Relaxed structures from a DFT study of the Lomer edge dislocation in BN (F-43m)

They can include metastable forms and reference structures, such as a clean host or a free molecule. Learned potentials proposed many of the starting structures, and made any amorphous part.

A clean dipole's atoms and cell (140 B and 140 N atoms), relaxed in r2SCAN:
280
Lattice="12.7854 -12.8307 -1.2763 12.7846 12.8307 1.2763 0 0 5.1053" pbc="T T T"
B 12.741 -11.452 0
N 11.594 -10.49 0
N 14.128 -10.542 0
B 13.082 -7.781 0
B 15.647 -7.827 0
B 10.582 -7.719 0
B 8.09 -7.634 0
N 11.855 -6.855 0
N 14.385 -6.879 0
N 16.981 -6.904 0
N 6.817 -6.806 0
N 9.359 -6.818 0
B 5.557 -4.255 0
B 8.078 -4.255 0
B 10.56 -4.183 0
B 13.06 -4.132 0
B 15.632 -4.114 0
B 18.26 -4.082 0
B 20.945 -4.082 0
N 6.817 -3.456 0
N 4.338 -3.355 0
N 9.296 -3.355 0
N 11.757 -3.24 0
N 14.293 -3.201 0
N 16.905 -3.144 0
N 19.602 -3.061 0
N 22.3 -3.144 0
B 5.957 -0.831 0
B 7.677 -0.832 0
B 3.489 -0.558 0
B 10.145 -0.558 0
B 0.944 -0.485 0
B 12.69 -0.485 0
B 15.262 -0.438 0
B 23.942 -0.438 0
B 17.903 -0.35 0
B 21.302 -0.349 0
N 12.582 -12.354 1.276
B 11.706 -9.578 1.276
B 14.235 -9.637 1.276
N 13.027 -8.693 1.276
N 15.601 -8.742 1.276
N 10.538 -8.615 1.276
B 11.856 -5.953 1.276
B 14.387 -5.962 1.276
B 16.979 -5.984 1.276
B 6.817 -5.945 1.276
B 9.358 -5.947 1.276
N 5.542 -5.12 1.276
N 8.093 -5.12 1.276
N 10.604 -5.073 1.276
N 13.107 -5.043 1.276
N 15.672 -5.03 1.276
N 18.29 -4.998 1.276
B 6.817 -2.599 1.276
B 4.418 -2.463 1.276
B 9.217 -2.463 1.276
B 11.659 -2.331 1.276
B 14.205 -2.293 1.276
B 16.832 -2.238 1.276
B 19.602 -2.173 1.276
B 22.373 -2.238 1.276
N 5.663 -1.69 1.276
N 7.971 -1.69 1.276
N 3.301 -1.458 1.276
N 10.333 -1.458 1.276
N 12.835 -1.386 1.276
N 15.406 -1.339 1.276
N 23.799 -1.339 1.276
N 18.082 -1.222 1.276
N 21.123 -1.222 1.276
B 5.131 1.159 1.276
B 8.503 1.159 1.276
B 2.512 1.322 1.276
B 11.122 1.322 1.276
B 13.678 1.378 1.276
B 16.174 1.463 1.276
B 23.03 1.463 1.276
B 18.518 1.751 1.276
B 20.687 1.751 1.276
N 6.817 2.052 1.276
N 3.972 2.212 1.276
N 9.663 2.212 1.276
N 12.291 2.289 1.276
N 14.826 2.34 1.276
N 17.241 2.5 1.276
N 21.963 2.5 1.276
N 19.602 2.715 1.276
B 5.495 4.918 1.276
B 8.139 4.918 1.276
B 10.773 5.003 1.276
B 13.338 5.049 1.276
B 15.838 5.112 1.276
B 18.33 5.196 1.276
N 6.817 5.908 1.276
N 9.439 5.926 1.276
N 12.035 5.952 1.276
N 14.564 5.975 1.276
N 17.06 6.012 1.276
B 15.859 8.648 1.276
B 10.788 8.717 1.276
B 13.359 8.699 1.276
N 12.127 9.63 1.276
N 14.662 9.59 1.276
B 12.742 -11.452 2.553
N 11.594 -10.49 2.553
N 14.128 -10.542 2.553
B 13.082 -7.781 2.553
B 15.647 -7.827 2.553
B 10.582 -7.719 2.553
B 8.09 -7.634 2.553
N 11.855 -6.855 2.553
N 14.385 -6.879 2.553
N 16.981 -6.904 2.553
N 6.817 -6.806 2.553
N 9.359 -6.818 2.553
B 5.557 -4.255 2.553
B 8.078 -4.255 2.553
B 10.56 -4.183 2.553
B 13.06 -4.132 2.553
B 15.632 -4.114 2.553
B 18.26 -4.082 2.553
B 20.945 -4.082 2.553
N 6.817 -3.456 2.553
N 4.338 -3.355 2.553
N 9.296 -3.355 2.553
N 11.757 -3.24 2.553
N 14.293 -3.201 2.553
N 16.905 -3.144 2.553
N 19.602 -3.061 2.553
N 22.3 -3.144 2.553
B 5.957 -0.831 2.553
B 7.677 -0.832 2.553
B 3.489 -0.558 2.553
B 10.145 -0.558 2.553
B 0.944 -0.485 2.553
B 12.69 -0.485 2.553
B 15.262 -0.438 2.553
B 23.942 -0.438 2.553
B 17.903 -0.349 2.553
B 21.302 -0.349 2.553
N 4.941 0.304 2.553
N 8.693 0.304 2.553
N 2.357 0.429 2.553
N 11.277 0.429 2.553
N 13.838 0.477 2.553
N 16.395 0.557 2.553
N 22.81 0.557 2.553
N 18.822 0.881 2.553
N 20.383 0.881 2.553
B 6.817 2.94 2.553
B 4.068 3.114 2.553
B 9.566 3.114 2.553
B 12.185 3.193 2.553
B 14.713 3.253 2.553
B 17.161 3.399 2.553
B 22.043 3.399 2.553
B 19.602 3.549 2.553
N 5.467 3.999 2.553
N 8.167 3.999 2.553
N 10.818 4.089 2.553
N 13.392 4.137 2.553
N 15.882 4.216 2.553
N 18.341 4.337 2.553
N 20.863 4.337 2.553
B 6.817 6.834 2.553
B 9.44 6.847 2.553
B 12.033 6.869 2.553
B 14.563 6.877 2.553
B 17.062 6.883 2.553
N 8.129 7.832 2.553
N 10.747 7.801 2.553
N 13.313 7.787 2.553
N 15.816 7.758 2.553
B 12.215 10.538 2.553
B 14.761 10.5 2.553
N 13.584 11.444 2.553
N 12.582 -12.354 3.829
B 11.706 -9.578 3.829
B 14.235 -9.637 3.829
N 13.027 -8.693 3.829
N 15.601 -8.742 3.829
N 10.538 -8.615 3.829
B 11.856 -5.953 3.829
B 14.387 -5.962 3.829
B 16.979 -5.984 3.829
B 6.817 -5.945 3.829
B 9.358 -5.947 3.829
N 5.542 -5.12 3.829
N 8.093 -5.12 3.829
N 10.604 -5.073 3.829
N 13.107 -5.043 3.829
N 15.672 -5.03 3.829
N 18.29 -4.998 3.829
B 6.817 -2.599 3.829
B 4.418 -2.463 3.829
B 9.217 -2.463 3.829
B 11.659 -2.331 3.829
B 14.205 -2.293 3.829
B 16.832 -2.238 3.829
B 19.602 -2.173 3.829
B 22.373 -2.238 3.829
N 5.663 -1.69 3.829
N 7.971 -1.69 3.829
N 3.301 -1.458 3.829
N 10.333 -1.458 3.829
N 12.835 -1.386 3.829
N 15.406 -1.339 3.829
N 23.799 -1.339 3.829
N 18.082 -1.222 3.829
N 21.123 -1.222 3.829
B 5.131 1.159 3.829
B 8.504 1.158 3.829
B 2.512 1.322 3.829
B 11.122 1.322 3.829
B 13.678 1.378 3.829
B 16.174 1.463 3.829
B 23.03 1.463 3.829
B 18.518 1.751 3.829
B 20.687 1.751 3.829
N 6.816 2.052 3.829
N 3.972 2.212 3.829
N 9.663 2.212 3.829
N 12.291 2.289 3.829
N 14.826 2.34 3.829
N 17.241 2.5 3.829
N 21.963 2.5 3.829
N 19.602 2.715 3.829
B 5.495 4.918 3.829
B 8.139 4.918 3.829
B 10.773 5.003 3.829
B 13.338 5.049 3.829
B 15.838 5.112 3.829
B 18.33 5.196 3.829
N 6.817 5.908 3.829
N 9.439 5.926 3.829
N 12.035 5.952 3.829
N 14.564 5.975 3.829
N 17.06 6.012 3.829
B 15.859 8.648 3.829
B 10.788 8.717 3.829
B 13.359 8.699 3.829
N 12.127 9.63 3.829
N 14.662 9.59 3.829
N 4.941 0.304 5.105
N 8.693 0.304 5.105
N 2.357 0.429 5.105
N 11.277 0.429 5.105
N 13.838 0.477 5.105
N 16.395 0.557 5.105
N 22.81 0.557 5.105
N 18.822 0.881 5.105
N 20.383 0.881 5.105
B 6.817 2.94 5.105
B 4.068 3.114 5.105
B 9.566 3.114 5.105
B 12.185 3.193 5.105
B 14.713 3.253 5.105
B 17.161 3.399 5.105
B 22.043 3.399 5.105
B 19.602 3.549 5.105
N 5.467 3.999 5.105
N 8.167 3.999 5.105
N 10.818 4.089 5.105
N 13.392 4.137 5.105
N 15.882 4.216 5.105
N 18.341 4.337 5.105
N 20.863 4.337 5.105
B 6.817 6.834 5.105
B 9.44 6.847 5.105
B 12.033 6.869 5.105
B 14.563 6.877 5.105
B 17.062 6.883 5.105
N 8.129 7.832 5.105
N 10.747 7.801 5.105
N 13.313 7.787 5.105
N 15.816 7.758 5.105
B 12.215 10.538 5.105
B 14.761 10.5 5.105
N 13.584 11.444 5.105

A clean dipole's atoms and cell (140 B and 140 N atoms, net moment 4 μB), relaxed in r2SCAN:
280
Lattice="13.6853 -12.7849 -1.2155 12.3113 12.7849 1.278 0 0 5.1053" pbc="T T T"
B 11.289 -8.614 0.046
N 10.048 -7.663 0.044
N 12.593 -7.74 0.047
B 13.937 -5.058 0.043
B 16.529 -5.074 0.049
B 6.166 -5.038 0.02
B 8.779 -5.01 0.026
B 11.378 -5.007 0.03
N 15.243 -4.187 0.044
N 4.899 -4.142 0.011
N 7.508 -4.12 0.018
N 10.111 -4.107 0.021
N 12.686 -4.122 0.037
B 16.517 -1.594 0.042
B 19.105 -1.517 0.048
B 3.747 -1.385 0.012
B 11.477 -1.373 0.033
B 14.036 -1.427 0.036
N 17.752 -0.802 0.044
N 15.349 -0.555 0.037
N 2.506 -0.464 0.006
N 5.084 -0.477 0.022
N 12.815 -0.481 0.031
N 10.229 -0.446 0.035
N 20.744 -0.299 0.049
B 13.671 -12.325 0.059
N 12.447 -11.389 0.054
N 15.004 -11.412 0.06
B 13.843 -8.669 0.051
B 16.422 -8.686 0.057
N 15.164 -7.769 0.052
N 17.755 -7.767 0.057
B 19.161 -5.043 0.055
N 17.876 -4.156 0.05
N 20.505 -4.099 0.057
B 6.286 -1.428 0.089
B 8.915 -1.375 0.095
B 24.566 -1.361 0.061
B 21.94 -1.324 0.054
N 23.337 -0.421 0.056
N 7.601 -0.702 0.593
B 18.944 0.943 0.864
B 12.493 -10.475 1.328
B 15.052 -10.503 1.334
N 13.809 -9.575 1.329
N 16.381 -9.589 1.336
N 11.262 -9.525 1.323
B 15.187 -6.869 1.326
B 17.789 -6.868 1.332
B 7.42 -6.817 1.309
B 10.056 -6.774 1.314
B 12.613 -6.834 1.32
N 13.92 -5.957 1.321
N 16.517 -5.965 1.327
N 8.759 -5.903 1.31
N 11.36 -5.899 1.316
N 19.13 -5.941 1.333
B 4.918 -3.258 1.295
B 7.528 -3.255 1.302
B 15.251 -3.302 1.324
B 17.86 -3.285 1.331
B 10.16 -3.233 1.308
B 12.709 -3.216 1.314
B 20.541 -3.195 1.33
N 16.541 -2.452 1.329
N 6.199 -2.41 1.297
N 8.939 -2.373 1.304
N 3.689 -2.306 1.289
N 11.463 -2.295 1.308
N 14.02 -2.34 1.315
N 19.251 -2.317 1.33
N 21.885 -2.239 1.331
B 17.772 0.08 1.328
B 2.557 0.448 1.28
B 5.136 0.444 1.285
B 12.87 0.436 1.306
B 15.4 0.368 1.312
B 10.286 0.483 1.299
B 23.433 0.495 1.332
B 20.943 0.585 1.341
N 14.221 1.336 1.307
N 16.745 1.258 1.315
N 3.884 1.367 1.281
N 6.357 1.44 1.284
N 11.68 1.385 1.3
N 9.237 1.522 1.293
N 22.251 1.46 1.33
N 19.93 1.749 1.338
B 5.33 4.096 1.278
B 7.917 4.1 1.284
B 10.536 4.139 1.291
B 13.123 4.11 1.298
B 15.735 4.078 1.306
B 18.36 4.12 1.314
B 21.066 4.266 1.325
N 6.666 5.027 1.279
N 9.268 5.042 1.286
N 11.884 5.049 1.293
N 14.481 5.004 1.299
N 17.083 5.005 1.306
N 19.72 5.072 1.316
B 15.884 7.737 1.291
B 8.085 7.769 1.277
B 10.689 7.773 1.284
B 13.296 7.758 1.29
N 9.426 8.7 1.279
N 12.037 8.679 1.285
N 14.633 8.663 1.29
B 13.475 11.408 1.282
N 12.237 12.334 1.277
N 7.6 -0.701 2.004
B 6.285 -1.428 2.502
B 8.915 -1.374 2.509
B 13.673 -12.325 2.611
N 12.448 -11.389 2.606
B 13.843 -8.668 2.603
B 16.421 -8.685 2.609
B 11.289 -8.614 2.596
N 15.163 -7.768 2.604
N 17.755 -7.767 2.61
N 10.048 -7.663 2.589
N 12.593 -7.739 2.598
B 13.935 -5.061 2.597
B 16.527 -5.078 2.602
B 6.166 -5.038 2.584
B 8.779 -5.01 2.59
B 11.378 -5.007 2.598
B 19.162 -5.045 2.608
N 15.239 -4.193 2.598
N 17.874 -4.162 2.603
N 4.898 -4.142 2.583
N 7.508 -4.12 2.588
N 10.111 -4.107 2.598
N 12.685 -4.123 2.593
N 20.505 -4.098 2.609
B 16.56 -1.566 2.595
B 3.746 -1.385 2.562
B 11.479 -1.374 2.579
B 14.043 -1.428 2.589
B 19.213 -1.427 2.601
B 24.566 -1.361 2.614
B 21.942 -1.324 2.607
N 17.839 -0.729 2.596
N 15.368 -0.55 2.59
N 2.506 -0.464 2.558
N 5.084 -0.477 2.554
N 12.821 -0.48 2.583
N 10.23 -0.445 2.567
N 23.338 -0.422 2.609
N 20.729 -0.339 2.602
B 6.57 2.229 2.58
B 16.886 2.178 2.588
B 3.948 2.273 2.558
B 9.131 2.299 2.568
B 11.715 2.295 2.576
B 14.291 2.252 2.581
B 22.278 2.389 2.6
B 19.775 2.535 2.594
N 5.277 3.201 2.555
N 7.879 3.205 2.562
N 13.081 3.2 2.577
N 15.689 3.156 2.583
N 18.356 3.205 2.589
N 10.519 3.261 2.571
N 21.062 3.39 2.595
B 6.707 5.929 2.554
B 9.304 5.943 2.56
B 14.516 5.92 2.574
B 17.113 5.919 2.58
B 11.917 5.95 2.567
N 13.262 6.849 2.568
N 15.853 6.829 2.575
N 18.452 6.848 2.582
N 8.046 6.864 2.555
N 10.651 6.867 2.562
B 9.467 9.611 2.552
B 12.078 9.588 2.559
B 14.672 9.576 2.566
N 10.826 10.515 2.554
N 13.424 10.497 2.561
B 4.942 -3.216 3.848
N 3.703 -2.296 3.842
N 6.307 -2.266 3.849
B 2.566 0.447 3.833
B 5.19 0.435 3.838
N 1.323 1.373 3.828
N 3.902 1.36 3.833
N 6.436 1.39 3.837
N 9.205 1.501 3.846
B 5.33 4.097 3.83
B 7.92 4.102 3.837
B 10.537 4.14 3.844
B 13.124 4.111 3.85
N 6.667 5.027 3.832
N 9.268 5.042 3.839
N 11.885 5.049 3.845
B 8.084 7.77 3.83
B 10.688 7.773 3.837
B 13.296 7.758 3.843
N 9.425 8.701 3.831
N 12.037 8.68 3.838
N 14.633 8.663 3.845
B 13.476 11.408 3.835
N 12.237 12.334 3.83
B 12.495 -10.475 3.881
B 15.053 -10.503 3.886
N 13.81 -9.575 3.882
N 16.382 -9.589 3.886
N 11.267 -9.526 3.876
B 15.187 -6.869 3.88
B 17.789 -6.868 3.885
B 7.419 -6.824 3.861
B 10.054 -6.781 3.867
B 12.615 -6.838 3.874
N 13.921 -5.958 3.875
N 16.517 -5.965 3.88
N 8.759 -5.912 3.862
N 11.364 -5.91 3.869
N 19.13 -5.941 3.886
B 15.249 -3.302 3.867
B 17.86 -3.285 3.872
B 7.537 -3.183 3.854
B 10.123 -3.173 3.86
B 12.702 -3.215 3.865
B 20.541 -3.195 3.885
N 16.54 -2.452 3.865
N 11.447 -2.283 3.861
N 14.015 -2.339 3.866
N 19.251 -2.317 3.875
N 8.83 -2.22 3.856
N 21.885 -2.239 3.887
B 17.773 0.081 3.862
B 12.864 0.435 3.858
B 15.399 0.368 3.864
B 10.259 0.46 3.852
B 23.433 0.495 3.882
B 20.943 0.585 3.86
N 14.218 1.335 3.859
N 16.744 1.258 3.863
N 11.668 1.38 3.853
N 22.251 1.461 3.874
N 19.93 1.749 3.852
B 15.735 4.078 3.855
B 18.36 4.12 3.86
B 21.066 4.266 3.861
N 14.481 5.004 3.852
N 17.083 5.005 3.858
N 19.72 5.072 3.861
B 15.883 7.737 3.855
B 18.944 0.942 4.326
B 6.57 2.23 5.092
B 14.286 2.25 5.133
B 16.847 2.155 5.14
B 3.948 2.273 5.104
B 9.131 2.3 5.121
B 11.714 2.294 5.126
B 19.851 2.597 5.146
N 5.277 3.201 5.108
N 7.879 3.205 5.115
N 13.08 3.2 5.128
N 15.688 3.157 5.135
N 18.398 3.242 5.141
N 10.518 3.261 5.12
N 21.096 3.416 5.147
B 6.707 5.929 5.107
B 9.304 5.943 5.113
B 11.917 5.95 5.12
B 14.514 5.918 5.126
B 17.112 5.915 5.133
N 13.261 6.848 5.121
N 15.848 6.823 5.128
N 18.45 6.84 5.134
N 8.046 6.864 5.108
N 10.651 6.867 5.115
B 9.467 9.611 5.107
B 12.079 9.588 5.112
B 14.675 9.575 5.119
N 10.827 10.515 5.107
N 13.427 10.498 5.113
B 22.288 2.388 5.153

A clean dipole's atoms and cell (140 B and 140 N atoms, net moment 4 μB), relaxed in r2SCAN:
280
Lattice="13.9851 -12.7276 -1.2763 11.7332 12.7276 1.2766 0 0 5.1053" pbc="T T T"
B 13.948 -12.271 -0.001
N 15.235 -11.364 -0.001
N 12.696 -11.35 -0.001
B 11.457 -8.586 0
B 13.994 -8.632 -0.001
B 16.548 -8.641 -0.001
N 12.723 -7.712 0
N 15.271 -7.734 -0.001
N 17.831 -7.726 -0.001
N 10.202 -7.631 0.003
B 6.279 -5.008 -0.007
B 8.862 -4.99 -0.007
B 11.437 -4.988 -0.008
B 13.972 -5.037 -0.002
B 16.545 -5.039 -0.001
B 19.14 -5.015 -0.001
N 15.237 -4.165 -0.001
N 4.996 -4.115 -0.012
N 7.574 -4.101 -0.01
N 10.152 -4.097 -0.013
N 12.704 -4.104 -0.003
N 17.844 -4.128 -0.001
N 20.433 -4.087 -0.001
B 16.419 -1.59 -0.001
B 3.764 -1.369 0.001
B 11.419 -1.37 0.002
B 13.953 -1.414 -0.001
B 19.06 -1.444 -0.001
B 24.347 -1.36 -0.001
B 21.753 -1.335 -0.001
N 17.626 -0.793 -0.001
N 2.496 -0.46 -0.001
N 5.061 -0.464 0.009
N 10.151 -0.455 0.009
N 12.707 -0.478 0
N 15.225 -0.541 -0.001
N 20.46 -0.36 -0.001
N 23.08 -0.434 -0.001
B 6.292 -1.399 0.069
B 8.892 -1.379 0.068
N 7.589 -0.685 0.57
B 18.638 1.001 0.808
B 15.253 -10.456 1.276
B 12.712 -10.437 1.275
N 11.458 -9.497 1.275
N 13.987 -9.539 1.275
N 16.535 -9.546 1.276
B 7.571 -6.787 1.275
B 12.715 -6.809 1.275
B 15.269 -6.833 1.275
B 17.841 -6.828 1.275
B 10.182 -6.747 1.275
N 8.865 -5.884 1.275
N 11.447 -5.876 1.275
N 13.982 -5.932 1.275
N 16.554 -5.931 1.275
N 19.134 -5.914 1.275
B 15.217 -3.286 1.281
B 4.984 -3.236 1.275
B 7.577 -3.234 1.275
B 10.173 -3.223 1.275
B 12.697 -3.202 1.276
B 17.821 -3.248 1.279
B 20.438 -3.183 1.275
N 6.232 -2.387 1.275
N 8.935 -2.373 1.275
N 16.47 -2.436 1.284
N 3.736 -2.29 1.275
N 11.432 -2.29 1.275
N 13.967 -2.324 1.276
N 19.144 -2.3 1.279
N 21.731 -2.241 1.275
B 17.572 0.069 1.288
B 2.514 0.45 1.275
B 12.726 0.437 1.275
B 15.24 0.381 1.274
B 5.076 0.454 1.275
B 10.166 0.473 1.275
B 23.145 0.48 1.276
B 20.646 0.55 1.294
N 14.027 1.334 1.275
N 16.534 1.278 1.278
N 3.793 1.365 1.275
N 11.5 1.369 1.275
N 21.931 1.424 1.277
N 6.237 1.46 1.276
N 9.059 1.483 1.275
N 19.645 1.74 1.308
B 5.125 4.09 1.276
B 7.691 4.085 1.275
B 10.268 4.106 1.275
B 12.833 4.087 1.276
B 15.415 4.068 1.278
B 18.005 4.108 1.281
B 20.678 4.242 1.284
N 6.417 5.004 1.275
N 8.988 5.011 1.275
N 11.57 5.014 1.276
N 14.14 4.983 1.276
N 16.715 4.987 1.277
N 19.313 5.04 1.279
B 7.73 7.731 1.275
B 10.305 7.734 1.275
B 12.882 7.724 1.275
B 15.444 7.71 1.269
N 11.604 8.638 1.275
N 14.174 8.627 1.274
N 9.023 8.653 1.275
B 12.934 11.359 1.276
N 11.666 12.274 1.275
N 7.59 -0.685 1.98
N 10.202 -7.631 2.548
B 3.764 -1.369 2.55
B 6.292 -1.398 2.481
B 8.893 -1.379 2.482
B 11.422 -1.37 2.549
N 5.061 -0.464 2.541
N 10.153 -0.455 2.541
B 13.95 -12.271 2.552
N 15.238 -11.365 2.552
N 12.697 -11.35 2.552
B 11.457 -8.586 2.55
B 13.993 -8.632 2.551
B 16.547 -8.64 2.552
N 12.723 -7.712 2.551
N 15.27 -7.733 2.551
N 17.831 -7.726 2.552
B 6.279 -5.008 2.558
B 8.862 -4.99 2.558
B 11.437 -4.989 2.559
B 13.97 -5.04 2.552
B 16.544 -5.042 2.552
B 19.141 -5.017 2.552
N 15.233 -4.172 2.552
N 4.996 -4.115 2.563
N 7.574 -4.101 2.56
N 10.152 -4.098 2.563
N 12.703 -4.105 2.553
N 17.844 -4.133 2.552
N 20.434 -4.087 2.552
B 16.457 -1.557 2.551
B 13.961 -1.415 2.552
B 19.109 -1.399 2.551
B 24.349 -1.359 2.552
B 21.755 -1.332 2.552
N 17.706 -0.715 2.551
N 2.496 -0.46 2.551
N 12.713 -0.478 2.551
N 15.242 -0.536 2.552
N 20.476 -0.373 2.552
N 23.085 -0.435 2.552
B 6.413 2.245 2.571
B 14.066 2.248 2.552
B 16.647 2.196 2.552
B 3.824 2.271 2.555
B 8.934 2.267 2.555
B 11.505 2.277 2.554
B 21.931 2.359 2.552
B 19.457 2.517 2.553
N 15.403 3.148 2.552
N 5.098 3.199 2.552
N 7.678 3.19 2.552
N 10.273 3.222 2.554
N 12.821 3.178 2.553
N 18.02 3.184 2.552
N 20.705 3.376 2.552
B 6.43 5.905 2.551
B 8.998 5.913 2.552
B 11.576 5.916 2.552
B 14.148 5.897 2.552
B 16.719 5.902 2.552
N 7.721 6.827 2.552
N 10.295 6.828 2.552
N 12.874 6.816 2.552
N 15.441 6.804 2.552
N 18.011 6.819 2.552
B 11.617 9.545 2.552
B 14.183 9.538 2.552
B 9.036 9.561 2.551
N 12.913 10.45 2.552
N 10.34 10.462 2.552
B 15.254 -10.456 3.827
B 12.715 -10.436 3.828
N 11.463 -9.497 3.828
N 13.988 -9.538 3.828
N 16.535 -9.545 3.827
B 7.569 -6.794 3.828
B 10.18 -6.754 3.828
B 12.717 -6.813 3.828
B 15.27 -6.834 3.828
B 17.841 -6.828 3.828
N 8.865 -5.893 3.828
N 11.451 -5.886 3.828
N 13.983 -5.934 3.829
N 16.554 -5.932 3.828
N 19.134 -5.914 3.828
B 15.215 -3.286 3.822
B 5.015 -3.184 3.828
B 7.579 -3.164 3.828
B 10.139 -3.168 3.828
B 12.691 -3.201 3.827
B 17.821 -3.248 3.824
B 20.438 -3.183 3.828
N 16.469 -2.435 3.819
N 3.751 -2.279 3.828
N 11.418 -2.278 3.828
N 13.963 -2.323 3.827
N 19.144 -2.3 3.824
N 6.336 -2.239 3.828
N 8.831 -2.223 3.828
N 21.731 -2.241 3.829
B 17.573 0.071 3.814
B 2.523 0.45 3.828
B 5.126 0.446 3.828
B 12.72 0.436 3.828
B 15.238 0.382 3.829
B 10.136 0.451 3.828
B 23.146 0.48 3.828
B 20.647 0.55 3.81
N 14.024 1.333 3.828
N 16.532 1.277 3.825
N 3.808 1.358 3.828
N 6.313 1.411 3.828
N 11.486 1.362 3.828
N 21.932 1.424 3.827
N 9.018 1.454 3.828
N 19.646 1.741 3.798
B 5.125 4.09 3.828
B 7.693 4.086 3.828
B 10.269 4.107 3.828
B 12.834 4.088 3.827
B 15.416 4.068 3.826
B 18.006 4.108 3.823
B 20.678 4.242 3.82
N 6.418 5.005 3.828
N 8.989 5.012 3.828
N 11.571 5.015 3.828
N 14.141 4.983 3.827
N 16.715 4.987 3.827
N 19.313 5.04 3.825
B 7.73 7.731 3.828
B 10.305 7.734 3.828
B 12.882 7.724 3.829
B 15.444 7.71 3.835
N 11.604 8.638 3.828
N 14.174 8.627 3.83
N 9.022 8.654 3.828
B 12.935 11.359 3.828
N 11.667 12.274 3.828
B 18.641 0.997 4.295
B 6.414 2.244 5.085
B 14.064 2.248 5.104
B 16.627 2.194 5.104
B 3.825 2.271 5.101
B 8.934 2.268 5.101
B 11.505 2.277 5.102
B 21.941 2.357 5.105
B 19.524 2.566 5.104
N 5.098 3.199 5.104
N 7.679 3.19 5.105
N 10.273 3.222 5.102
N 12.821 3.179 5.103
N 15.402 3.151 5.104
N 18.04 3.216 5.105
N 20.736 3.4 5.105
B 6.43 5.905 5.105
B 8.998 5.912 5.104
B 11.576 5.916 5.105
B 14.146 5.894 5.104
B 16.718 5.897 5.105
N 7.721 6.827 5.104
N 10.295 6.828 5.104
N 12.873 6.815 5.105
N 15.435 6.796 5.105
N 18.01 6.811 5.105
B 11.618 9.545 5.105
B 14.188 9.538 5.105
B 9.037 9.561 5.105
N 10.341 10.462 5.105
N 12.917 10.45 5.105
